Relaxed crystal structures

TlTaO3 (Pm-3m), relaxed in r2SCAN:
{"group": "Pm-3m", "cell": {"a": 4.044}, "sites": [["Tl", "1a", 0, 0, 0], ["Ta", "1b", 0.5, 0.5, 0.5], ["O", "3c", 0, 0.5, 0.5]]}

TlPaO3 (Pm-3m), relaxed in r2SCAN:
{"group": "Pm-3m", "cell": {"a": 4.378}, "sites": [["Tl", "1a", 0, 0, 0], ["Pa", "1b", 0.5, 0.5, 0.5], ["O", "3c", 0, 0.5, 0.5]]}

CsPaO3 (Pm-3m), relaxed in r2SCAN:
{"group": "Pm-3m", "cell": {"a": 4.43}, "sites": [["Cs", "1a", 0, 0, 0], ["Pa", "1b", 0.5, 0.5, 0.5], ["O", "3c", 0, 0.5, 0.5]]}

CsUO3 (Pm-3m), relaxed in r2SCAN:
{"group": "Pm-3m", "cell": {"a": 4.386}, "sites": [["Cs", "1a", 0, 0, 0], ["U", "1b", 0.5, 0.5, 0.5], ["O", "3c", 0, 0.5, 0.5]]}

RbWO3 (Pm-3m), relaxed in r2SCAN:
{"group": "Pm-3m", "cell": {"a": 3.968}, "sites": [["Rb", "1a", 0, 0, 0], ["W", "1b", 0.5, 0.5, 0.5], ["O", "3c", 0, 0.5, 0.5]]}

KWO3 (Pm-3m), relaxed in r2SCAN:
{"group": "Pm-3m", "cell": {"a": 3.923}, "sites": [["K", "1a", 0, 0, 0], ["W", "1b", 0.5, 0.5, 0.5], ["O", "3c", 0, 0.5, 0.5]]}

RbTaO3 (Pm-3m), relaxed in r2SCAN:
{"group": "Pm-3m", "cell": {"a": 4.033}, "sites": [["Rb", "1a", 0, 0, 0], ["Ta", "1b", 0.5, 0.5, 0.5], ["O", "3c", 0, 0.5, 0.5]]}

CsPaO3 (Fd-3m), relaxed in r2SCAN:
{"group": "Fd-3m", "origin": 2, "cell": {"a": 11.705}, "sites": [["Cs", "16c", 0, 0, 0], ["Pa", "16d", 0.5, 0.5, 0.5], ["O", "48f", 0.4371, 0.125, 0.125]]}

CsPaO3 (C2/m), relaxed in r2SCAN:
{"group": "C2/m", "cell": {"a": 10.722, "b": 9.553, "c": 8.648, "beta": 96.5}, "sites": [["Cs", "4g", 0, 0.2459, 0], ["Cs", "4i", 0.333, 0, 0.259], ["Pa", "4h", 0, 0.192, 0.5], ["Pa", "4i", 0.2634, 0, 0.6946], ["O", "4i", 0.1239, 0, 0.4641], ["O", "4i", 0.3368, 0, 0.916], ["O", "8j", 0.1082, 0.3418, 0.3881], ["O", "8j", 0.1223, 0.1699, 0.7119]]}
